Relaxed surfaces of Al3SiN3C (Pmn21)

Miller indices refer to the conventional cell with roughly a = 6.2 Å, b = 5.4 Å, c = 5.0 Å. A slab's termination, or an adsorbate's site, needn't be the most stable one. Unless it was free, the lattice is the bulk crystal's, which may come from another functional.

A (010) slab (12 Al, 4 C, 12 N and 4 Si atoms), relaxed in r2SCAN:
32
Lattice="5.0395 0 0 0 6.2116 0 0 0 22.7785" pbc="T T F"
N 4.415 1.613 7.036
N 4.415 4.599 7.036
Al 2.637 1.564 7.206
Al 2.637 4.648 7.206
Si 4.991 3.106 7.738
Al 5.012 0 7.796
C 1.763 3.106 7.785
N 1.908 0 7.896
N 4.435 3.106 9.545
C 4.313 0 9.642
Al 2.507 3.106 9.62
Si 2.527 0 9.653
N 1.904 1.467 10.466
Al 5.011 1.559 10.469
N 1.904 4.744 10.466
Al 5.011 4.652 10.469
Al 2.491 1.546 12.309
N 4.424 1.639 12.312
N 4.424 4.573 12.312
Al 2.491 4.665 12.309
Si 0.007 3.106 13.125
C 1.794 3.106 13.137
N 1.916 0 13.233
Al 5.027 0 13.158
N 4.428 3.106 14.883
Si 2.471 0 15.041
C 4.283 0 14.994
Al 2.492 3.106 14.982
Al 0.118 1.542 15.573
Al 0.118 4.67 15.573
N 1.895 1.493 15.743
N 1.895 4.719 15.743

A (110) slab (18 Al, 6 C, 18 N and 6 Si atoms), relaxed in r2SCAN:
48
Lattice="5.0395 0 0 0 8.1862 0 0 0 25.3516" pbc="T T F"
N 1.886 7.64 7.02
Al 0.107 7.447 7.185
N 4.404 5.794 7.399
Al 2.616 6.041 7.479
N 1.869 2.194 8.107
Si 2.473 0.592 8.222
C 4.289 0.595 8.226
Al 0.086 2.272 8.156
C 1.783 5.206 8.942
Si 5.023 5.223 8.935
Al 2.5 3.468 9.277
N 4.422 3.567 9.285
N 1.926 8.177 9.904
Al 5.032 8.145 9.961
Al 2.497 6.38 10.319
N 4.439 6.352 10.257
Al 5.033 2.913 11.04
N 1.922 2.948 11.06
Al 2.499 1.14 11.314
N 4.436 1.091 11.381
N 1.911 5.713 12.045
Al 5.023 5.801 11.99
Si 2.517 4.045 12.347
C 4.314 4.072 12.373
C 1.794 0.517 12.979
Si 5.037 0.544 13.004
N 4.431 7.063 13.307
Al 2.503 6.975 13.362
Al 5.019 3.449 14.038
N 1.916 3.498 13.97
N 4.442 1.641 14.291
Al 2.513 1.676 14.312
Al 5.017 6.396 15.033
N 1.92 6.423 15.094
Al 2.513 4.63 15.39
N 4.446 4.598 15.448
N 1.903 1.022 16.066
Al 5.02 1.121 16.074
Si 2.503 7.552 16.416
C 4.303 7.569 16.41
C 1.769 3.994 17.126
Si 4.993 3.998 17.129
Al 2.606 2.317 17.195
N 4.389 2.395 17.244
Al 0.096 6.734 17.873
N 1.884 6.981 17.953
Al 2.626 5.328 18.166
N 4.406 5.135 18.331

A (120) slab (30 Al, 10 C, 30 N and 10 Si atoms), relaxed in r2SCAN:
80
Lattice="5.0395 0 0 0 13.5192 0 0 0 26.9604" pbc="T T F"
N 4.401 3.505 7.02
Al 2.622 3.721 7.148
N 1.88 5.377 7.232
Al 0.101 5.136 7.335
N 4.416 0.778 8.22
Si 4.998 2.415 8.263
C 1.772 2.464 8.273
Al 2.636 0.817 8.386
Si 2.472 6.112 8.712
C 4.287 6.118 8.717
N 1.867 7.674 9.102
Al 0.081 7.739 9.168
N 4.416 11.355 9.522
Al 5.017 13.142 9.568
Al 2.632 11.468 9.681
N 1.912 13.183 9.656
N 4.441 3.183 9.902
Al 2.502 3.205 9.971
N 1.922 5.025 10.129
Al 5.024 4.975 10.174
Al 2.5 8.533 10.605
N 4.422 8.642 10.634
C 1.778 10.291 10.835
Si 5.018 10.342 10.804
Si 2.53 0.362 11.268
C 4.319 0.359 11.258
N 1.909 2.034 11.413
Al 5.013 2.13 11.382
Al 2.496 5.698 11.826
N 4.433 5.634 11.874
N 1.92 7.497 12.142
Al 5.03 7.477 12.106
N 4.438 10.977 12.426
Al 2.505 10.988 12.493
Al 5.019 12.78 12.646
N 1.912 12.858 12.603
N 4.43 2.935 13.031
Al 2.503 2.843 13.061
C 1.792 4.602 13.224
Si 5.035 4.619 13.254
Si 2.515 8.149 13.706
C 4.312 8.166 13.736
N 1.91 9.833 13.929
Al 5.023 9.925 13.899
Al 2.5 13.507 14.314
N 4.432 13.43 14.358
N 1.919 1.791 14.534
Al 5.024 1.78 14.468
N 4.44 5.271 14.819
Al 2.51 5.291 14.855
N 1.914 7.134 15.086
Al 5.016 7.07 15.134
N 4.428 10.734 15.547
Al 2.493 10.638 15.579
Si 0.01 12.406 15.692
C 1.8 12.409 15.703
C 4.297 2.477 16.125
Si 2.498 2.426 16.157
N 1.902 4.126 16.326
Al 5.02 4.235 16.355
N 4.441 7.743 16.832
Al 2.504 7.793 16.787
Al 5.022 9.563 16.989
N 1.921 9.585 17.058
Al 0.112 1.3 17.28
N 4.432 13.105 17.305
N 1.897 1.413 17.438
Al 2.497 13.145 17.393
Al 2.601 5.029 17.793
N 4.386 5.094 17.859
C 1.767 6.65 18.243
Si 4.992 6.656 18.248
Al 0.116 11.951 18.574
C 4.291 10.304 18.687
Si 2.478 10.353 18.698
N 1.896 11.99 18.741
Al 2.621 7.632 19.625
N 4.4 7.391 19.728
Al 0.102 9.047 19.812
N 1.882 9.263 19.941
